Relaxed structures: P63/mmc PtSb(10-10) on Fm-3m Li2Te(111)

4 cells of PtSb(10-10) on 5 of Li2Te(111), with [1-210] along [1-21]; the film is strained by +3.8% and −4.5% in the plane and +0.7% along its normal. The learned potential PET-MAD placed the film on the substrate, for up to three pairs of terminations. DFT then relaxed up to 6 Å on each side of the interface, with the rest of the substrate held and the rest of the film rigid, and the same atoms of each slab alone.

The interface (50 Li, 32 Pt, 32 Sb and 25 Te atoms), relaxed in r2SCAN+rVV10:
139
Lattice="0 7.9413 0 -11.4622 -3.9706 0 0 0 44.8" pbc="T T F"
Li -9.163 -2.644 6.597
Li -11.455 1.327 6.597
Li -6.871 1.327 6.597
Li -2.286 1.327 6.597
Li -4.578 5.297 6.597
Te -11.457 -1.322 7.265
Te -6.872 -1.322 7.265
Te -9.165 2.649 7.265
Te -4.58 2.649 7.265
Te -2.288 6.619 7.265
Li -11.455 -3.966 8.23
Li -9.162 0.005 8.23
Li -4.577 0.005 8.23
Li -6.87 3.975 8.23
Li -2.285 3.975 8.23
Li -6.878 -1.324 10.076
Li -9.171 2.646 10.076
Li -4.586 2.646 10.076
Li -0.001 2.646 10.076
Li -2.293 6.617 10.076
Te -9.17 0 11.014
Te -4.585 0 11.014
Te 0 0 11.014
Te -6.877 3.971 11.014
Te -2.292 3.971 11.014
Li -9.17 -2.647 11.95
Li -6.877 1.324 11.95
Li -2.292 1.324 11.95
Li -4.585 5.294 11.95
Li 0 5.294 11.95
Li -9.17 0 13.822
Li -4.585 0 13.822
Li 0 0 13.822
Li -6.877 3.971 13.822
Li -2.292 3.971 13.822
Te -9.17 -2.647 14.758
Te -6.877 1.324 14.758
Te -2.292 1.324 14.758
Te -4.585 5.294 14.758
Te 0 5.294 14.758
Li -6.877 -1.323 15.693
Li -9.17 2.647 15.693
Li -4.585 2.647 15.693
Li 0 2.647 15.693
Li -2.292 6.618 15.693
Li -9.17 -2.647 17.565
Li -6.877 1.324 17.565
Li -2.292 1.324 17.565
Li -4.585 5.294 17.565
Li 0 5.294 17.565
Te -6.877 -1.323 18.481
Te -9.178 2.65 18.46
Te -0.023 2.643 18.514
Te -4.577 2.65 18.462
Te -2.269 6.615 18.512
Li -6.878 3.974 19.29
Li -11.461 -3.954 19.425
Li -9.188 -0.019 19.4
Li -4.566 -0.017 19.401
Li -2.293 3.989 19.426
Li -9.181 2.625 21.201
Li -4.582 2.636 21.206
Li -6.875 -1.372 21.329
Li -0.108 2.714 21.387
Li -2.187 6.686 21.379
Te -9.216 0.006 22.134
Te -4.534 0.012 22.136
Te -6.886 3.922 22.111
Te -11.307 4.01 22.304
Te -2.449 4.019 22.302
Li -6.877 1.257 22.627
Li -9.63 -2.172 23.84
Li -9.999 1.926 23.939
Li -3.729 1.933 23.936
Li -4.095 5.787 23.851
Sb -6.864 -0.153 25.111
Sb -1.173 -0.126 25.06
Sb -6.865 3.857 25.134
Sb -1.101 3.854 25.054
Pt -11.168 -2.175 26.305
Pt -8.314 -2.087 26.328
Pt -8.299 1.846 26.338
Pt -5.428 1.826 26.329
Pt -11.179 1.899 26.319
Pt -2.548 1.933 26.321
Pt -5.422 5.84 26.333
Pt -2.572 5.796 26.302
Sb -9.761 -0.126 27.428
Sb -3.97 -0.119 27.43
Sb -9.719 3.842 27.473
Sb -4.017 3.845 27.472
Sb -6.862 -2.111 28.677
Sb -6.869 1.848 28.672
Sb -1.123 1.856 28.671
Sb -1.147 5.827 28.669
Pt -8.317 -0.138 29.846
Pt -5.416 -0.124 29.844
Pt -11.157 -0.122 29.873
Pt -2.577 -0.132 29.875
Pt -11.152 3.842 29.855
Pt -8.299 3.833 29.895
Pt -5.434 3.839 29.896
Pt -2.581 3.837 29.857
Sb -9.732 -2.116 31.112
Sb -9.732 1.855 31.112
Sb -4.001 1.855 31.112
Sb -4.001 5.825 31.112
Sb -6.867 -0.13 32.242
Sb -1.136 -0.13 32.242
Sb -6.867 3.84 32.242
Sb -1.136 3.84 32.242
Pt -11.174 -2.116 33.48
Pt -8.296 -2.116 33.477
Pt -11.174 1.855 33.48
Pt -8.296 1.855 33.477
Pt -5.442 1.855 33.48
Pt -2.565 1.855 33.477
Pt -5.442 5.825 33.48
Pt -2.565 5.826 33.477
Sb -9.734 -0.132 34.682
Sb -4.003 -0.132 34.682
Sb -9.734 3.839 34.682
Sb -4.003 3.839 34.682
Sb -6.868 -2.119 35.89
Sb -6.868 1.851 35.89
Sb -1.137 1.851 35.89
Sb -1.137 5.822 35.89
Pt -11.143 -0.138 36.986
Pt -8.33 -0.134 36.982
Pt -5.412 -0.138 36.986
Pt -2.599 -0.134 36.982
Pt -11.143 3.833 36.986
Pt -8.33 3.837 36.982
Pt -5.412 3.833 36.986
Pt -2.599 3.837 36.982
Sb -9.732 -2.119 38.271
Sb -9.732 1.852 38.271
Sb -4.001 1.852 38.271
Sb -4.001 5.823 38.271

The strained slab of P63/mmc PtSb(10-10) alone (32 Pt and 32 Sb atoms), relaxed in r2SCAN+rVV10:
64
Lattice="0 7.9413 0 -11.4622 -3.9706 0 0 0 26.88" pbc="T T F"
Sb -6.865 -0.131 6.893
Sb -1.134 -0.131 6.893
Sb -6.865 3.839 6.893
Sb -1.134 3.839 6.893
Pt -11.182 -2.131 8.143
Pt -8.279 -2.102 8.143
Pt -11.182 1.839 8.143
Pt -5.451 1.839 8.143
Pt -8.279 1.869 8.143
Pt -2.548 1.869 8.143
Pt -5.451 5.81 8.143
Pt -2.548 5.84 8.143
Sb -9.731 -0.131 9.202
Sb -4 -0.131 9.202
Sb -9.731 3.84 9.202
Sb -4 3.839 9.202
Sb -6.865 -2.115 10.463
Sb -6.865 1.855 10.463
Sb -1.134 1.855 10.463
Sb -1.134 5.826 10.463
Pt -11.148 -0.124 11.64
Pt -8.313 -0.136 11.638
Pt -5.417 -0.124 11.64
Pt -2.582 -0.136 11.638
Pt -11.148 3.847 11.64
Pt -8.313 3.834 11.639
Pt -5.417 3.847 11.64
Pt -2.582 3.834 11.638
Sb -9.73 -2.115 12.877
Sb -9.73 1.855 12.877
Sb -3.999 1.855 12.877
Sb -3.999 5.826 12.877
Sb -6.865 -0.13 14.007
Sb -1.134 -0.13 14.007
Sb -6.865 3.841 14.007
Sb -1.134 3.841 14.007
Pt -11.171 -2.115 15.245
Pt -8.294 -2.115 15.242
Pt -11.171 1.856 15.245
Pt -8.294 1.856 15.242
Pt -5.44 1.856 15.245
Pt -2.563 1.856 15.242
Pt -5.44 5.826 15.245
Pt -2.563 5.826 15.242
Sb -9.732 -0.131 16.448
Sb -4.001 -0.131 16.448
Sb -9.732 3.839 16.448
Sb -4.001 3.839 16.448
Sb -6.866 -2.119 17.656
Sb -6.866 1.852 17.656
Sb -1.135 1.852 17.656
Sb -1.135 5.823 17.656
Pt -8.328 -0.133 18.747
Pt -2.596 -0.133 18.747
Pt -8.328 3.838 18.747
Pt -2.596 3.838 18.747
Pt -11.141 -0.137 18.751
Pt -5.41 -0.137 18.751
Pt -11.141 3.834 18.751
Pt -5.41 3.834 18.751
Sb -9.73 -2.118 20.036
Sb -9.73 1.853 20.036
Sb -3.999 1.853 20.036
Sb -3.999 5.824 20.036
